Relaxed crystal structures

As4Se4 (P21/c), relaxed in HSE06+D3:
{"group": "P2_1/c", "cell": {"a": 6.555, "b": 13.389, "c": 9.692, "beta": 113.29}, "sites": [["As", "4e", 0.0647, 0.1393, 0.4317], ["As", "4e", 0.1453, 0.0217, 0.8918], ["As", "4e", 0.1645, 0.6615, 0.4685], ["As", "4e", 0.3553, 0.6322, 0.1729], ["Se", "4e", 0.121, 0.2344, 0.2426], ["Se", "4e", 0.157, 0.5148, 0.8489], ["Se", "4e", 0.4199, 0.0279, 0.7895], ["Se", "4e", 0.4514, 0.7229, 0.4007]]}

As4S3 (Pnma), relaxed in HSE06+D3:
{"group": "Pnma", "cell": {"a": 10.965, "b": 9.556, "c": 6.403}, "sites": [["As", "4c", 0.1846, 0.25, 0.1806], ["As", "4c", 0.9085, 0.25, 0.8886], ["As", "8d", 0.0681, 0.1195, 0.7018], ["S", "4c", 0.9821, 0.25, 0.2114], ["S", "8d", 0.2015, 0.0744, 0.953]]}

As4S3 (Pnma), relaxed in r2SCAN+D4:
{"group": "Pnma", "cell": {"a": 11.292, "b": 9.944, "c": 6.603}, "sites": [["As", "4c", 0.183, 0.25, 0.1769], ["As", "4c", 0.9142, 0.25, 0.8936], ["As", "8d", 0.0704, 0.124, 0.7108], ["S", "4c", 0.9851, 0.25, 0.2073], ["S", "8d", 0.1995, 0.0799, 0.9552]]}

As16S17 (P1), relaxed in HSE06+D3:
{"group": "P1", "cell": {"a": 6.645, "b": 6.78, "c": 18.308, "alpha": 79.79, "beta": 78.1, "gamma": 85.77}, "sites": [["As", "1a", 0, 0, 0], ["As", "1a", -0.0116, -0.0184, 0.5023], ["As", "1a", -0.0721, -0.0109, 0.6932], ["As", "1a", -0.0627, 0.0197, 0.1901], ["As", "1a", -0.0326, 0.6287, 0.6639], ["As", "1a", -0.0266, 0.6575, 0.1651], ["As", "1a", 0.0703, 0.464, 0.3836], ["As", "1a", 0.1375, 0.524, 0.862], ["As", "1a", 0.3339, 0.9347, 0.5458], ["As", "1a", 0.3448, 0.954, 0.044], ["As", "1a", 0.4439, 0.7122, 0.784], ["As", "1a", 0.4936, 0.7582, 0.278], ["As", "1a", 0.5396, 0.404, 0.2495], ["As", "1a", 0.5642, 0.3707, 0.7538], ["As", "1a", 0.595, 0.4064, 0.4423], ["As", "1a", 0.5991, 0.4345, 0.9442], ["S", "1a", 0.1576, 0.7742, 0.3267], ["S", "1a", 0.2473, 0.0864, 0.6468], ["S", "1a", 0.2603, 0.1107, 0.1437], ["S", "1a", 0.2186, 0.3009, 0.2902], ["S", "1a", 0.2337, 0.2759, 0.7943], ["S", "1a", 0.3025, 0.6272, 0.6155], ["S", "1a", 0.3086, 0.6491, 0.1153], ["S", "1a", 0.2531, 0.3837, 0.4744], ["S", "1a", 0.2554, 0.4171, 0.9679], ["S", "1a", 0.6087, 0.7399, 0.8739], ["S", "1a", 0.6293, 0.7235, 0.3817], ["S", "1a", 0.6928, 0.2482, 0.3428], ["S", "1a", 0.7134, 0.2522, 0.8524], ["S", "1a", 0.8037, 0.1394, 0.5928], ["S", "1a", 0.8182, 0.1673, 0.088], ["S", "1a", 0.856, 0.685, 0.555], ["S", "1a", 0.863, 0.7075, 0.0563]]}

As16S17 (P2), relaxed in HSE06+D3:
{"group": "P2", "cell": {"a": 9.84, "b": 8.612, "c": 9.659, "beta": 103.17}, "sites": [["As", "2e", -0.0215, 0.1945, 0.6922], ["As", "2e", 0.1317, 0.5219, 0.5412], ["As", "2e", 0.0262, 0.8093, 0.1813], ["As", "2e", 0.173, 0.598, 0.0935], ["As", "2e", 0.5311, 0.766, 0.6847], ["As", "2e", 0.6718, 0.979, 0.5912], ["As", "2e", 0.5206, 0.3102, 0.184], ["As", "2e", 0.6691, 0.0982, 0.1019], ["S", "1b", 0, 0.0567, 0.5], ["S", "2e", 0.1513, 0.3673, 0.7272], ["S", "2e", 0.8079, 0.3688, 0.6199], ["S", "2e", 0.8132, 0.7121, 0.1103], ["S", "1a", 0, 0.9749, 0], ["S", "1a", 0, 0.4371, 0], ["S", "2e", 0.322, 0.8763, 0.6189], ["S", "1d", 0.5, 0.6034, 0.5], ["S", "1d", 0.5, 0.1428, 0.5], ["S", "2e", 0.3104, 0.2028, 0.1048], ["S", "1c", 0.5, 0.4731, 0], ["S", "1c", 0.5, 0.9337, 0]]}

As4S4 (C2/c), relaxed in HSE06+D3:
{"group": "C2/c", "cell": {"a": 9.783, "b": 8.796, "c": 8.888, "beta": 103.31}, "sites": [["As", "8f", 0.0102, 0.2037, 0.9469], ["As", "8f", 0.1667, 0.4109, 0.8699], ["S", "4e", 0, 0.0439, 0.75], ["S", "4e", 0, 0.5711, 0.75], ["S", "8f", 0.8011, 0.3084, 0.8476]]}

As8S9 (P2/c), relaxed in HSE06+D3:
{"group": "P2/c", "cell": {"a": 9.586, "b": 9.484, "c": 8.964, "beta": 103.19}, "sites": [["As", "4g", 0.0245, 0.2276, 0.4491], ["As", "4g", 0.1736, 0.4211, 0.3595], ["As", "4g", 0.3698, 0.022, 0.6817], ["As", "4g", 0.4439, 0.322, 0.9422], ["S", "2e", 0, 0.0802, 0.25], ["S", "2e", 0, 0.5708, 0.25], ["S", "2f", 0.5, 0.5556, 0.25], ["S", "4g", 0.1896, 0.3268, 0.1361], ["S", "4g", 0.276, 0.1692, 0.827], ["S", "4g", 0.3821, 0.1619, 0.4821]]}

AsCl3 (P212121), relaxed in HSE06+D3:
{"group": "P2_12_12_1", "cell": {"a": 4.191, "b": 9.419, "c": 11.346}, "sites": [["As", "4a", 0.0076, 0.1993, 0.2882], ["Cl", "4a", 0.2296, 0.7955, 0.6226], ["Cl", "4a", 0.2344, 0.6328, 0.8811], ["Cl", "4a", 0.2447, 0.9803, 0.8677]]}
